Relaxed point defects in Hf3SnO8 (P2)

Each is one defect in a periodic cell, named by the atoms that it adds and removes. Nearby atoms may have rearranged, and its site needn't be the most stable one. Unless it was free, the lattice is the bulk crystal's, which may come from another functional.

One Hf vacancy (Hf23O64Sn8, charge -4), loosely relaxed in r2SCAN:
95
Lattice="9.7646 -5.7285 -0.0118 -9.7646 -5.7285 0.0118 0.0801 -5.7285 -10.4337" pbc="T T T"
Hf -2.328 -14.369 -10.394
Hf 4.957 -11.472 -10.423
Hf 2.496 -8.542 -10.421
O 3.896 -13.118 -9.561
O -1.076 -12.967 -9.618
O -6.199 -10.278 -9.585
O -5.858 -13.104 -9.543
O 3.59 -10.291 -9.543
O -1.297 -10.209 -9.534
O -1.183 -7.401 -9.434
O -1.154 -15.492 -9.168
O 1.349 -9.061 -8.772
O 1.471 -14.698 -8.716
O 1.122 -11.907 -8.719
O -3.714 -11.842 -8.699
O 6.058 -11.846 -8.686
O -3.53 -9.017 -8.749
O 6.196 -9.005 -8.729
O 1.336 -6.264 -8.575
Hf -0.088 -13.646 -7.969
Hf 0.078 -7.609 -7.956
Sn 2.459 -10.64 -7.865
Sn -7.283 -10.601 -7.819
Sn -2.374 -10.551 -7.828
Sn 7.405 -10.575 -7.79
Hf -4.832 -7.765 -7.821
Hf 4.944 -7.73 -7.825
O -1.11 -11.916 -6.994
O 3.586 -9.019 -6.996
O 3.803 -11.893 -6.937
O -6.168 -9.025 -6.904
O -1.264 -9.005 -6.902
O 3.833 -6.134 -6.917
O 8.462 -9.003 -6.762
O -1.087 -6.151 -6.849
O 1.065 -13.173 -6.205
O 1.411 -10.302 -6.14
O 6.243 -10.253 -6.099
O -3.492 -10.235 -6.113
O -3.747 -7.402 -6.092
O 1.097 -7.403 -6.064
O 6.006 -7.384 -6.086
O 1.387 -4.549 -6.072
Hf 0.014 -11.532 -5.295
Hf 2.489 -8.583 -5.3
Hf -4.843 -11.429 -5.211
Hf -7.37 -8.581 -5.211
Hf -2.318 -8.582 -5.21
Hf -4.844 -5.77 -5.211
Hf 7.354 -8.582 -5.145
Hf 0.064 -5.802 -5.14
O -1.019 -13.131 -4.368
O -1.309 -10.278 -4.361
O 3.838 -7.385 -4.36
O 3.599 -10.253 -4.345
O -5.939 -7.402 -4.33
O -1.332 -4.573 -4.293
O 3.57 -4.507 -4.32
O -0.988 -7.444 -4.23
O 1.381 -9.002 -3.682
O 1.165 -11.879 -3.585
O -3.519 -9.024 -3.518
O -3.724 -6.164 -3.497
O 6.01 -6.133 -3.528
O 1.342 -3.277 -3.532
O 6.258 -9.018 -3.448
O 1.187 -6.187 -3.441
Sn 2.437 -10.576 -2.654
Sn -2.405 -10.599 -2.603
Hf -4.855 -7.764 -2.601
Hf 4.899 -7.73 -2.62
Sn -2.38 -4.911 -2.568
Sn 2.451 -4.821 -2.606
Hf 0.164 -7.916 -2.466
Hf 0.002 -1.881 -2.476
O 8.506 -6.263 -1.87
O -1.392 -8.97 -1.717
O 3.648 -9.005 -1.716
O -1.044 -6.179 -1.716
O -5.979 -6.117 -1.748
O 3.792 -6.113 -1.736
O -1.27 -3.332 -1.661
O 3.609 -3.289 -1.684
O 1.233 -9.767 -1.263
O 1.262 -1.671 -0.999
O -3.816 -7.389 -0.874
O 5.938 -7.374 -0.891
O -3.512 -4.563 -0.89
O 1.375 -4.481 -0.898
O 1.155 -7.239 -0.817
O 6.278 -4.55 -0.847
Hf 2.406 -8.642 -0.041
Hf -4.88 -5.743 -0.011
Hf -0.002 -5.649 -0.001
Hf -2.418 -2.815 -0.014

One Hf vacancy (Hf23O64Sn8, charge -3, atomic moments summing to 0.8 μB), loosely relaxed in r2SCAN:
95
Lattice="9.7646 -5.7285 -0.0118 -9.7646 -5.7285 0.0118 0.0801 -5.7285 -10.4337" pbc="T T T"
Hf -2.336 -14.347 -10.407
Hf 4.963 -11.468 -10.424
Hf 2.505 -8.554 -10.418
O 3.897 -13.114 -9.559
O -1.073 -12.972 -9.608
O -6.209 -10.278 -9.584
O -5.861 -13.104 -9.539
O 3.594 -10.288 -9.542
O -1.293 -10.209 -9.529
O -1.176 -7.397 -9.448
O -1.153 -15.506 -9.168
O 1.348 -9.059 -8.77
O 1.461 -14.706 -8.722
O 1.13 -11.91 -8.72
O -3.715 -11.847 -8.702
O 6.061 -11.848 -8.689
O -3.527 -9.019 -8.749
O 6.213 -9.004 -8.736
O 1.334 -6.276 -8.565
Hf -0.081 -13.63 -7.953
Sn 2.461 -10.64 -7.862
Hf 0.04 -7.653 -7.947
Sn -7.273 -10.586 -7.815
Sn -2.378 -10.561 -7.826
Sn 7.398 -10.584 -7.785
Hf -4.824 -7.76 -7.818
Hf 4.947 -7.732 -7.823
O -1.106 -11.914 -6.984
O 3.588 -9.018 -6.994
O 3.805 -11.893 -6.936
O -6.166 -9.016 -6.905
O -1.268 -9.011 -6.9
O -1.086 -6.156 -6.858
O 3.829 -6.134 -6.923
O 8.462 -9.002 -6.766
O 1.064 -13.167 -6.192
O 1.41 -10.296 -6.137
O -3.494 -10.232 -6.112
O 6.242 -10.245 -6.1
O -3.744 -7.395 -6.092
O 1.102 -7.397 -6.086
O 6.006 -7.379 -6.087
O 1.388 -4.547 -6.082
Hf 0.017 -11.522 -5.287
Hf 2.495 -8.581 -5.3
Hf -4.844 -11.429 -5.211
Hf -7.361 -8.58 -5.215
Hf -2.326 -8.58 -5.208
Hf -4.844 -5.764 -5.211
Hf 7.347 -8.58 -5.145
Hf 0.06 -5.792 -5.147
O -1.31 -10.275 -4.352
O 3.837 -7.38 -4.358
O -1.025 -13.124 -4.346
O 3.6 -10.245 -4.346
O -5.942 -7.396 -4.33
O -1.332 -4.567 -4.295
O 3.572 -4.504 -4.321
O -0.987 -7.437 -4.242
O 1.38 -9.001 -3.677
O 1.164 -11.885 -3.576
O -3.521 -9.016 -3.517
O 6.255 -9.018 -3.45
O -3.727 -6.164 -3.498
O 1.184 -6.185 -3.451
O 6.014 -6.135 -3.522
O 1.345 -3.283 -3.534
Sn 2.446 -10.587 -2.663
Sn -2.414 -10.585 -2.608
Hf -4.863 -7.76 -2.603
Hf 4.895 -7.732 -2.622
Sn -2.384 -4.911 -2.571
Sn 2.456 -4.833 -2.607
Hf 0.156 -7.898 -2.483
Hf 0.04 -1.926 -2.487
O 8.51 -6.274 -1.879
O -1.382 -8.978 -1.712
O 3.627 -9.004 -1.71
O -1.052 -6.181 -1.714
O -5.982 -6.12 -1.744
O 3.793 -6.119 -1.731
O -1.27 -3.33 -1.662
O 3.605 -3.292 -1.684
O 1.236 -9.781 -1.264
O 1.255 -1.667 -0.986
O -3.818 -7.387 -0.875
O 5.94 -7.375 -0.895
O -3.516 -4.56 -0.891
O 1.371 -4.48 -0.905
O 1.151 -7.245 -0.827
O 6.288 -4.55 -0.85
Hf 2.417 -8.616 -0.024
Hf -4.885 -5.741 -0.009
Hf -0.001 -5.653 0
Hf -2.428 -2.827 -0.015

One interstitial Hf atom (Hf25O64Sn8, charge +4), loosely relaxed in r2SCAN:
97
Lattice="9.7646 -5.7285 -0.0118 -9.7646 -5.7285 0.0118 0.0801 -5.7285 -10.4337" pbc="T T T"
Hf 2.457 -14.327 -10.352
Hf -4.804 -11.462 -10.406
Hf 0.144 -11.426 -10.43
Hf 9.837 -11.427 -10.393
Hf 2.594 -8.606 -10.413
Hf -2.395 -14.215 -10.318
Hf -2.403 -8.707 -10.253
O 3.912 -13.124 -9.614
O 3.615 -10.287 -9.58
O 8.471 -10.221 -9.565
O -1.025 -7.389 -9.586
O -5.853 -13.118 -9.514
O -0.983 -13.047 -9.511
O -6.179 -10.275 -9.52
O -1.261 -10.252 -9.509
O 6.101 -11.965 -8.831
O 1.412 -9.059 -8.762
O 1.379 -14.78 -8.698
O -3.638 -11.962 -8.73
O 1.217 -11.905 -8.707
O -3.542 -9.105 -8.678
O 6.268 -9.068 -8.697
O 1.157 -6.169 -8.71
Sn 7.38 -10.689 -7.888
Hf 0.066 -7.79 -7.867
Hf 0.092 -13.481 -7.813
Sn -7.26 -10.653 -7.819
Sn -2.372 -10.69 -7.773
Sn 2.504 -10.611 -7.831
Hf -4.85 -7.752 -7.837
Hf 4.943 -7.792 -7.795
O 3.791 -11.905 -6.955
O -6.135 -9.052 -6.952
O -1.261 -9.066 -6.967
O 8.549 -9.104 -6.983
O 3.852 -6.17 -6.953
O 3.596 -9.059 -6.899
O -1.118 -6.233 -6.921
O -1.092 -11.964 -6.83
O 6.268 -10.253 -6.153
O 1.392 -10.286 -6.083
O -3.461 -10.223 -6.095
O 1.098 -7.39 -6.136
O 6.034 -7.389 -6.077
O -3.773 -7.318 -6.141
O 1.424 -4.547 -6.131
O 1.098 -13.125 -6.049
Hf 7.411 -8.708 -5.41
Hf -4.829 -11.427 -5.269
Hf -7.213 -8.598 -5.299
Hf -2.362 -8.486 -5.333
Hf 0.045 -11.462 -5.185
Hf 4.864 -11.427 -5.233
Hf 2.415 -8.608 -5.248
Hf 0.047 -5.733 -5.246
O 3.768 -7.327 -4.392
O -6.11 -10.214 -4.321
O -1.291 -10.193 -4.304
O -1.035 -7.35 -4.308
O -5.971 -7.308 -4.34
O -1.34 -4.52 -4.309
O 3.64 -10.117 -4.193
O 8.675 -7.465 -4.171
O -3.529 -8.817 -3.616
O 1.44 -3.385 -3.64
O 1.15 -11.959 -3.464
O 1.365 -9.02 -3.5
O 6.278 -8.821 -3.496
O 1.186 -6.155 -3.543
O -3.799 -6.057 -3.51
O 6.069 -6.017 -3.482
Hf 4.52 -7.917 -2.68
Sn 2.522 -4.894 -2.659
Sn 2.406 -10.623 -2.568
Sn -2.416 -10.136 -2.608
Hf -4.916 -7.681 -2.608
Hf 0.081 -7.68 -2.608
Hf 7.347 -7.261 -2.618
Sn -2.419 -4.923 -2.607
Hf 0.409 -2.191 -2.546
O 3.779 -6.228 -1.765
O 8.626 -6.016 -1.76
O -6.023 -6.156 -1.674
O -1.037 -6.058 -1.706
O 3.563 -3.292 -1.728
O -1.349 -3.094 -1.732
O 3.489 -9.114 -1.589
O -1.305 -8.816 -1.6
O 6.017 -7.462 -1.067
O 1.285 -4.384 -1.038
O 1.274 -10.213 -0.895
O -3.799 -7.349 -0.909
O 1.138 -7.305 -0.877
O -3.498 -4.518 -0.907
O 6.221 -4.464 -0.925
O 1.162 -1.597 -0.836
Hf 4.885 -5.731 -0.044

One interstitial Hf atom (Hf25O64Sn8, charge +3, atomic moments summing to 0.8 μB), loosely relaxed in r2SCAN:
97
Lattice="9.7646 -5.7285 -0.0118 -9.7646 -5.7285 0.0118 0.0801 -5.7285 -10.4337" pbc="T T T"
Hf 0.067 -17.158 -10.402
Hf 2.474 -14.327 -10.366
Hf -4.804 -11.463 -10.412
Hf 0.14 -11.44 -10.422
Hf 2.569 -8.601 -10.421
Hf -2.392 -14.23 -10.34
Hf -2.386 -8.708 -10.267
O 3.902 -13.117 -9.598
O 3.614 -10.273 -9.572
O 8.472 -10.223 -9.565
O -1.022 -7.387 -9.576
O -5.865 -13.114 -9.522
O -0.985 -13.064 -9.517
O -6.174 -10.272 -9.521
O -1.258 -10.268 -9.498
O 6.086 -11.938 -8.797
O 1.41 -9.045 -8.753
O 1.389 -14.766 -8.705
O -3.652 -11.943 -8.728
O 1.216 -11.9 -8.705
O -3.533 -9.094 -8.679
O 6.274 -9.045 -8.704
O 1.156 -6.157 -8.713
Sn 7.383 -10.671 -7.884
Hf 0.066 -7.776 -7.856
Hf 0.089 -13.481 -7.816
Sn -2.375 -10.672 -7.777
Sn -7.26 -10.64 -7.82
Sn 2.504 -10.602 -7.831
Hf -4.845 -7.752 -7.835
Hf 4.942 -7.776 -7.806
O 3.791 -11.9 -6.956
O 8.542 -9.094 -6.982
O -1.265 -9.045 -6.958
O -1.079 -11.941 -6.864
O -6.144 -9.037 -6.946
O 3.599 -9.045 -6.909
O -1.104 -6.214 -6.922
O 3.853 -6.157 -6.95
O 6.267 -10.267 -6.163
O 1.107 -13.117 -6.065
O 1.393 -10.273 -6.09
O -3.463 -10.224 -6.096
O 1.11 -7.385 -6.128
O 6.03 -7.387 -6.086
O -3.77 -7.335 -6.133
O 1.419 -4.544 -6.13
Hf 7.395 -8.707 -5.395
Hf -7.229 -8.599 -5.285
Hf -2.364 -8.502 -5.31
Hf 0.04 -11.458 -5.198
Hf -4.824 -11.429 -5.248
Hf 4.868 -11.44 -5.24
Hf 2.439 -8.602 -5.241
Hf 0.049 -5.734 -5.238
O 3.785 -7.323 -4.387
O -6.126 -10.213 -4.318
O -1.283 -10.19 -4.311
O 8.687 -7.459 -4.253
O -1.033 -7.352 -4.31
O -5.968 -7.321 -4.34
O -1.337 -4.534 -4.307
O 3.63 -10.146 -4.232
O -3.526 -8.841 -3.597
O 1.41 -3.365 -3.626
O 1.153 -11.913 -3.476
O 1.376 -9.007 -3.503
O 6.257 -8.906 -3.527
O 1.178 -6.151 -3.53
O -3.794 -6.092 -3.52
O 6.101 -6.005 -3.496
Hf 4.59 -7.854 -2.655
Sn 2.427 -10.601 -2.581
Sn -2.418 -10.196 -2.609
Hf -4.915 -7.698 -2.609
Hf 0.078 -7.697 -2.608
Hf 7.347 -7.375 -2.619
Sn -2.418 -4.963 -2.609
Sn 2.5 -4.873 -2.647
Hf 0.338 -2.126 -2.574
O 3.775 -6.185 -1.753
O -6.014 -6.151 -1.686
O -1.042 -6.092 -1.697
O 8.593 -6.004 -1.745
O 3.552 -3.279 -1.725
O -1.327 -3.178 -1.699
O 3.518 -9.094 -1.603
O -1.31 -8.841 -1.619
O 6.006 -7.46 -0.987
O 1.297 -4.417 -0.997
O 1.289 -10.213 -0.898
O -3.802 -7.352 -0.907
O 1.133 -7.321 -0.877
O -3.499 -4.534 -0.91
O 6.211 -4.46 -0.918
O 1.143 -1.594 -0.842
Hf 4.888 -5.729 -0.03

One interstitial Sn atom (Hf24O64Sn9, charge +4), loosely relaxed in r2SCAN:
97
Lattice="9.7646 -5.7285 -0.0118 -9.7646 -5.7285 0.0118 0.0801 -5.7285 -10.4337" pbc="T T T"
Hf -2.347 -14.232 -10.391
Hf -4.806 -11.434 -10.397
Hf 0.098 -11.44 -10.407
O -1.253 -15.934 -9.576
O 3.851 -13.065 -9.572
O 3.637 -10.192 -9.581
O -1.227 -10.149 -9.573
O -1.026 -7.32 -9.55
O -5.85 -13.087 -9.519
O -1.022 -13.033 -9.455
O -6.153 -10.202 -9.509
O 6.055 -11.917 -8.769
O -3.51 -8.979 -8.771
O 1.407 -14.687 -8.708
O -3.671 -11.86 -8.667
O 1.152 -11.843 -8.663
O 1.432 -8.978 -8.746
O 6.32 -9.014 -8.726
O 1.169 -6.136 -8.748
Sn -2.367 -10.478 -7.955
Sn 7.414 -10.672 -7.932
Sn 2.563 -10.574 -7.908
Hf 0.061 -7.759 -7.862
Hf 4.977 -7.779 -7.863
Hf 0.068 -13.485 -7.808
Sn -7.308 -10.577 -7.849
Hf -4.879 -7.76 -7.846
O 3.742 -6.198 -6.978
O 3.769 -11.919 -6.949
O 8.504 -9.05 -6.936
O -1.333 -8.987 -6.913
O 3.68 -9.021 -6.913
O -1.065 -6.172 -6.914
O -1.109 -11.774 -6.804
O -6.1 -9.122 -6.803
O 6.253 -10.396 -6.203
O 1.465 -10.138 -6.229
O 1.135 -13.014 -6.079
O -3.489 -10.373 -6.073
O -3.803 -7.422 -6.121
O 1.145 -7.378 -6.129
O 1.401 -4.503 -6.111
O 6.084 -7.466 -6.036
Hf 2.525 -8.568 -5.256
Hf 4.534 -5.606 -5.28
Sn -2.401 -11.879 -5.215
Hf 0.43 -11.333 -5.162
Hf 7.365 -9.067 -5.226
Hf -7.327 -8.567 -5.173
Hf -2.401 -8.464 -5.215
Hf -4.914 -5.796 -5.203
Hf 0.112 -5.797 -5.227
O -1.121 -13.194 -4.406
O -1.314 -10.374 -4.357
O 3.829 -7.286 -4.363
O 3.562 -10.232 -4.331
O -5.945 -7.379 -4.301
O -0.999 -7.423 -4.309
O -1.291 -4.668 -4.238
O 3.497 -4.411 -4.212
O 1.299 -9.121 -3.625
O 6.072 -6.045 -3.637
O 1.22 -11.927 -3.463
O -3.47 -8.986 -3.516
O 6.225 -9.049 -3.516
O -3.738 -6.171 -3.516
O 1.194 -6.19 -3.493
O 1.282 -3.293 -3.528
Sn 2.506 -10.577 -2.581
Hf -4.863 -7.757 -2.567
Hf 0.076 -7.76 -2.583
Hf 4.895 -7.757 -2.633
Hf -0.015 -2.05 -2.577
Sn -2.436 -10.476 -2.473
Sn -2.452 -4.943 -2.51
Sn 2.4 -4.846 -2.533
O 3.81 -6.115 -1.779
O 8.633 -6.13 -1.774
O -1.293 -8.977 -1.657
O 3.556 -8.96 -1.733
O -1.092 -6.187 -1.672
O -5.972 -6.137 -1.681
O -1.357 -3.286 -1.715
O 3.53 -3.249 -1.697
O 5.985 -7.304 -0.987
O 1.352 -10.201 -0.921
O -3.775 -7.32 -0.879
O 1.112 -7.336 -0.869
O -3.549 -4.477 -0.852
O 1.325 -4.463 -0.861
O 6.19 -4.42 -0.867
O 1.048 -1.63 -0.91
Hf 0.004 -11.433 -0.032
Hf 2.441 -8.572 -0.004
Hf 4.865 -5.712 -0.035
Hf -2.456 -2.775 -0.038
Hf 2.442 -2.789 -0.004

One interstitial Sn atom (Hf24O64Sn9, charge +2), loosely relaxed in r2SCAN:
97
Lattice="9.7646 -5.7285 -0.0118 -9.7646 -5.7285 0.0118 0.0801 -5.7285 -10.4337" pbc="T T T"
Hf 2.487 -14.301 -10.394
Hf -4.787 -11.442 -10.401
Hf 2.674 -8.674 -10.379
Hf -2.42 -14.241 -10.333
Hf -9.616 -11.428 -10.331
Hf -2.41 -8.657 -10.276
O 3.909 -13.141 -9.569
O 3.627 -10.353 -9.552
O 8.482 -10.238 -9.57
O -1.002 -7.399 -9.557
O -5.802 -13.143 -9.535
O -0.997 -13.043 -9.524
O -6.176 -10.267 -9.524
O -1.269 -10.24 -9.525
O 6.105 -11.967 -8.815
O 1.377 -14.781 -8.731
O -3.645 -11.948 -8.72
O 1.21 -11.92 -8.734
O -3.547 -9.101 -8.698
O 1.427 -9.085 -8.746
O 1.191 -6.191 -8.65
O 6.31 -9.036 -8.642
Sn 7.386 -10.682 -7.884
Hf 0.078 -7.806 -7.872
Hf 0.078 -13.489 -7.838
Sn -2.375 -10.681 -7.777
Sn 2.503 -10.66 -7.83
Sn -7.26 -10.618 -7.819
Hf -4.835 -7.764 -7.813
Hf 4.933 -7.807 -7.787
O 8.556 -9.1 -6.965
O -1.301 -9.035 -7.021
O 3.815 -6.193 -7.01
O 3.798 -11.921 -6.931
O -6.134 -9.054 -6.921
O 3.582 -9.086 -6.916
O -1.111 -6.22 -6.927
O -1.095 -11.966 -6.846
O 1.102 -13.139 -6.096
O 1.378 -10.351 -6.111
O -3.475 -10.237 -6.093
O 6.276 -10.241 -6.138
O 1.05 -7.413 -6.112
O 6.012 -7.398 -6.101
O -3.758 -7.317 -6.128
O 1.419 -4.539 -6.127
Hf 7.418 -8.66 -5.387
Hf -4.904 -11.427 -5.308
Hf 2.338 -8.676 -5.28
Hf -7.244 -8.573 -5.257
Hf -2.335 -8.513 -5.317
Hf 4.898 -11.429 -5.222
Hf 0.032 -5.714 -5.247
Hf 0.029 -11.509 -5.145
O 3.573 -7.329 -4.489
O -1.195 -10.099 -4.442
O -6.153 -10.197 -4.332
O -5.947 -7.303 -4.33
O -1.058 -7.318 -4.306
O -1.341 -4.502 -4.334
O 3.669 -10.085 -4.193
O 8.666 -7.411 -4.194
O -3.515 -8.819 -3.609
O 5.668 -6.312 -3.611
O 1.413 -3.34 -3.622
O 1.22 -11.98 -3.466
O 1.342 -9.028 -3.491
O 6.32 -8.811 -3.472
O 1.14 -6.127 -3.528
O -3.78 -6.032 -3.498
Hf 4.505 -7.88 -2.855
Sn 2.496 -4.876 -2.668
Sn 2.43 -10.608 -2.561
Sn -2.42 -10.193 -2.608
Hf -4.885 -7.672 -2.602
Hf 0.049 -7.676 -2.614
Sn 7.352 -7.042 -2.62
Sn -2.42 -4.835 -2.607
Hf 0.429 -2.165 -2.356
O 3.706 -6.244 -1.757
O -1.393 -3.089 -1.755
O -5.975 -6.125 -1.688
O -1.058 -6.033 -1.719
O 3.582 -3.295 -1.739
O 3.511 -9.065 -1.613
O -1.322 -8.818 -1.607
O 9.029 -6.327 -1.623
O 6.027 -7.406 -1.049
O 1.246 -4.338 -1.044
O 1.314 -10.194 -0.886
O -3.776 -7.316 -0.91
O 1.113 -7.298 -0.887
O -3.499 -4.5 -0.882
O 6.119 -4.366 -0.789
O 1.365 -1.594 -0.732
Hf 4.902 -5.779 -0.08
Hf 0.029 -5.697 -0.008

One interstitial Sn atom (Hf24O64Sn9, charge +3, atomic moments summing to 0.9 μB), loosely relaxed in r2SCAN:
97
Lattice="9.7646 -5.7285 -0.0118 -9.7646 -5.7285 0.0118 0.0801 -5.7285 -10.4337" pbc="T T T"
Hf 2.478 -14.31 -10.38
Hf -4.793 -11.453 -10.404
Hf 2.637 -8.642 -10.391
Hf -2.401 -14.234 -10.334
Hf -9.642 -11.424 -10.343
Hf -2.412 -8.678 -10.255
O 3.914 -13.133 -9.588
O 3.621 -10.32 -9.565
O 8.479 -10.232 -9.569
O -1.009 -7.394 -9.574
O -5.827 -13.128 -9.525
O -0.992 -13.046 -9.521
O -6.174 -10.268 -9.524
O -1.264 -10.242 -9.514
O 6.102 -11.966 -8.822
O 1.38 -14.777 -8.72
O -3.642 -11.951 -8.721
O 1.212 -11.908 -8.722
O -3.542 -9.098 -8.681
O 1.42 -9.068 -8.75
O 6.288 -9.052 -8.678
O 1.177 -6.179 -8.674
Sn 7.381 -10.684 -7.888
Hf 0.068 -7.796 -7.867
Hf 0.088 -13.482 -7.831
Sn -2.372 -10.684 -7.773
Sn -7.26 -10.628 -7.819
Sn 2.503 -10.633 -7.83
Hf -4.845 -7.755 -7.819
Hf 4.942 -7.797 -7.793
O -1.28 -9.051 -6.985
O 8.551 -9.097 -6.981
O 3.831 -6.18 -6.988
O 3.795 -11.909 -6.941
O 3.588 -9.069 -6.913
O -6.136 -9.05 -6.93
O -1.114 -6.222 -6.928
O -1.093 -11.966 -6.839
O 1.096 -13.132 -6.075
O 1.385 -10.319 -6.096
O -3.471 -10.232 -6.093
O 6.271 -10.243 -6.147
O 1.073 -7.4 -6.124
O 6.018 -7.394 -6.086
O -3.764 -7.318 -6.13
O 1.418 -4.54 -6.126
Hf 7.42 -8.68 -5.406
Hf -4.878 -11.425 -5.295
Hf -7.235 -8.582 -5.27
Hf 2.373 -8.643 -5.269
Hf -2.355 -8.506 -5.317
Hf 0.038 -11.488 -5.162
Hf 4.884 -11.427 -5.225
Hf 0.037 -5.725 -5.246
O -1.254 -10.155 -4.367
O 3.655 -7.32 -4.45
O -6.141 -10.203 -4.323
O -5.955 -7.305 -4.335
O -1.048 -7.34 -4.309
O -1.344 -4.511 -4.329
O 3.664 -10.093 -4.197
O 8.673 -7.429 -4.189
O -3.525 -8.838 -3.604
O 1.419 -3.343 -3.62
O 1.205 -11.964 -3.475
O 1.351 -9.024 -3.5
O 6.3 -8.824 -3.474
O 5.801 -6.207 -3.541
O -3.782 -6.052 -3.505
O 1.153 -6.135 -3.531
Hf 4.516 -7.865 -2.781
Sn 2.496 -4.876 -2.66
Sn 2.431 -10.606 -2.569
Sn -2.42 -10.199 -2.609
Hf -4.898 -7.68 -2.604
Hf 0.061 -7.682 -2.611
Sn 7.349 -7.177 -2.62
Sn -2.419 -4.878 -2.608
Hf 0.415 -2.144 -2.44
O 3.723 -6.231 -1.75
O -1.373 -3.098 -1.752
O 8.896 -6.213 -1.698
O -5.989 -6.134 -1.685
O -1.055 -6.053 -1.711
O 3.576 -3.294 -1.728
O 3.508 -9.07 -1.611
O -1.312 -8.84 -1.613
O 6.021 -7.426 -1.051
O 1.256 -4.354 -1.037
O 1.304 -10.201 -0.893
O -3.787 -7.338 -0.908
O 1.12 -7.302 -0.882
O -3.493 -4.509 -0.886
O 6.181 -4.425 -0.862
O 1.278 -1.588 -0.775
Hf 4.891 -5.758 -0.064
Hf 0.043 -5.696 -0.004

O in place of one Hf atom (Hf23O65Sn8, charge +2, atomic moments summing to 1.6 μB), loosely relaxed in r2SCAN:
96
Lattice="9.7646 -5.7285 -0.0118 -9.7646 -5.7285 0.0118 0.0801 -5.7285 -10.4337" pbc="T T T"
Hf -4.836 -11.444 -10.406
Hf 2.569 -8.622 -10.396
Hf 2.512 -14.183 -10.329
O -0.814 -15.821 -9.759
O -6.22 -10.225 -9.572
O -1.035 -7.406 -9.585
O -5.809 -13.148 -9.545
O -1.001 -13.079 -9.535
O 3.899 -13.055 -9.505
O 3.664 -10.252 -9.511
O -1.278 -10.245 -9.522
O 6.164 -11.899 -8.763
O 6.45 -9.046 -8.8
O -3.687 -11.897 -8.731
O 1.216 -11.909 -8.738
O 1.395 -9.079 -8.746
O -3.494 -9.031 -8.75
O 1.453 -14.701 -8.649
O 1.441 -6.344 -8.531
Hf 0.026 -7.819 -7.893
Hf 0.055 -13.455 -7.803
Sn -2.385 -10.611 -7.819
Sn 2.513 -10.62 -7.821
Sn 7.366 -10.608 -7.779
Sn -7.188 -10.548 -7.778
Hf 4.998 -7.79 -7.829
Hf -4.773 -7.749 -7.794
O 3.872 -6.174 -6.963
O -1.032 -6.142 -7.022
O -1.06 -11.88 -6.9
O 3.852 -11.875 -6.947
O -6.108 -8.998 -6.883
O -1.293 -9.011 -6.922
O 3.604 -9.006 -6.926
O 8.502 -9.048 -6.94
O 1.111 -7.388 -6.165
O 1.112 -13.1 -6.066
O 1.401 -10.263 -6.102
O -3.5 -10.243 -6.121
O 6.249 -10.209 -6.128
O 6.04 -7.38 -6.111
O -3.723 -7.335 -6.096
O 1.42 -4.518 -6.106
Hf 0.045 -5.729 -5.256
Hf 0.039 -11.454 -5.18
Hf 4.919 -11.442 -5.223
Hf -7.286 -8.597 -5.204
Hf -2.398 -8.595 -5.223
Hf 2.467 -8.588 -5.247
Hf 7.375 -8.59 -5.201
Hf 4.921 -5.739 -5.224
O -1.034 -7.37 -4.368
O -1.034 -13.113 -4.268
O -1.34 -10.244 -4.334
O 3.592 -10.211 -4.317
O 3.807 -7.381 -4.338
O -5.961 -7.338 -4.329
O -1.319 -4.535 -4.334
O 3.579 -4.515 -4.315
O -3.577 -8.995 -3.542
O 1.341 -9.049 -3.509
O 6.244 -9.004 -3.521
O 1.14 -6.152 -3.534
O 5.969 -6.17 -3.487
O -3.775 -6.143 -3.487
O 1.373 -3.289 -3.517
O 1.119 -11.878 -3.421
Sn 2.473 -10.608 -2.663
Sn -2.499 -10.546 -2.649
Hf 4.849 -7.788 -2.617
Hf -4.912 -7.748 -2.63
Hf 0.026 -7.728 -2.632
Sn -2.431 -4.891 -2.615
Sn 2.468 -4.885 -2.615
Hf 0.052 -2.1 -2.549
O 8.414 -6.346 -1.953
O -1.375 -8.971 -1.792
O -6.089 -6.173 -1.667
O -1.137 -6.184 -1.697
O 3.77 -6.17 -1.703
O -1.306 -3.359 -1.686
O 3.578 -3.305 -1.685
O 3.398 -9.045 -1.65
O 5.897 -7.419 -0.89
O -3.816 -7.326 -0.931
O 1.084 -7.346 -0.902
O -3.581 -4.524 -0.923
O 1.362 -4.514 -0.91
O 6.309 -4.502 -0.86
O 1.129 -1.671 -0.864
O 0.917 -10.084 -0.701
Hf -2.43 -8.453 -0.112
O 0.018 -10.823 0
Hf 0 -5.705 -0.002
Hf 4.919 -5.719 -0.028
Hf -2.48 -2.892 -0.035
